Relaxed crystal structures

CuV2O6 (P-1), relaxed in r2SCAN+U:
{"group": "P-1", "cell": {"a": 3.598, "b": 4.906, "c": 6.674, "alpha": 77.67, "beta": 86.5, "gamma": 73.94}, "sites": [["Cu", "1a", 0, 0, 0], ["V", "2i", 0.2123, 0.5475, 0.6811], ["O", "2i", 0.0818, 0.8649, 0.7516], ["O", "2i", 0.2854, 0.2823, 0.8881], ["O", "2i", 0.2728, 0.4702, 0.3981]]}

NiV2O6 (P-1), relaxed in r2SCAN+U:
{"group": "P-1", "cell": {"a": 4.793, "b": 7.143, "c": 8.793, "alpha": 102.14, "beta": 90.19, "gamma": 94.39}, "sites": [["Ni", "1a", 0, 0, 0], ["Ni", "2i", 0.0081, 0.0132, 0.6671], ["V", "2i", 0.1176, 0.5829, 0.7632], ["V", "2i", 0.4529, 0.7152, 0.107], ["V", "2i", 0.4546, 0.7146, 0.4688], ["O", "2i", 0.111, 0.8236, 0.8013], ["O", "2i", 0.1701, 0.8476, 0.1402], ["O", "2i", 0.1692, 0.8458, 0.4807], ["O", "2i", 0.2077, 0.5251, 0.2541], ["O", "2i", 0.2949, 0.5238, 0.5852], ["O", "2i", 0.2948, 0.526, 0.9225], ["O", "2i", 0.3442, 0.1662, 0.3913], ["O", "2i", 0.3457, 0.1649, 0.9913], ["O", "2i", 0.3654, 0.2114, 0.7001]]}

CrVO4 (C2/m), relaxed in r2SCAN+U:
{"group": "C2/m", "cell": {"a": 9.802, "b": 8.846, "c": 6.821, "beta": 107.36}, "sites": [["Cr", "4g", 0, 0.1796, 0], ["Cr", "4i", 0.2024, 0, 0.3575], ["V", "4h", 0, 0.2514, 0.5], ["V", "4i", 0.2743, 0, 0.8986], ["O", "4i", 0.1395, 0, 0.0408], ["O", "4i", 0.2069, 0, 0.6401], ["O", "8j", 0.0456, 0.153, 0.2996], ["O", "8j", 0.1347, 0.3402, 0.0274], ["O", "8j", 0.1447, 0.3535, 0.6107]]}

Ba2V3O9 (P21), relaxed in r2SCAN+U:
{"group": "P2_1", "cell": {"a": 8.344, "b": 5.884, "c": 9.366, "beta": 114.53}, "sites": [["Ba", "2a", 0.2045, 0, 0.0903], ["Ba", "2a", 0.2039, 0.5315, 0.7326], ["V", "2a", 0.0834, 0.5012, 0.3088], ["V", "2a", 0.4862, 0.5062, 0.183], ["V", "2a", 0.4771, 0.2289, 0.4909], ["O", "2a", 0.0095, 0.7384, 0.2003], ["O", "2a", 0.018, 0.2817, 0.1809], ["O", "2a", 0.0165, 0.9643, 0.5718], ["O", "2a", 0.2771, 0.5128, 0.0491], ["O", "2a", 0.3224, 0.5056, 0.425], ["O", "2a", 0.3397, 0.0113, 0.4253], ["O", "2a", 0.3788, 0.9902, 0.9074], ["O", "2a", 0.4818, 0.7605, 0.7019], ["O", "2a", 0.4738, 0.2537, 0.7018]]}
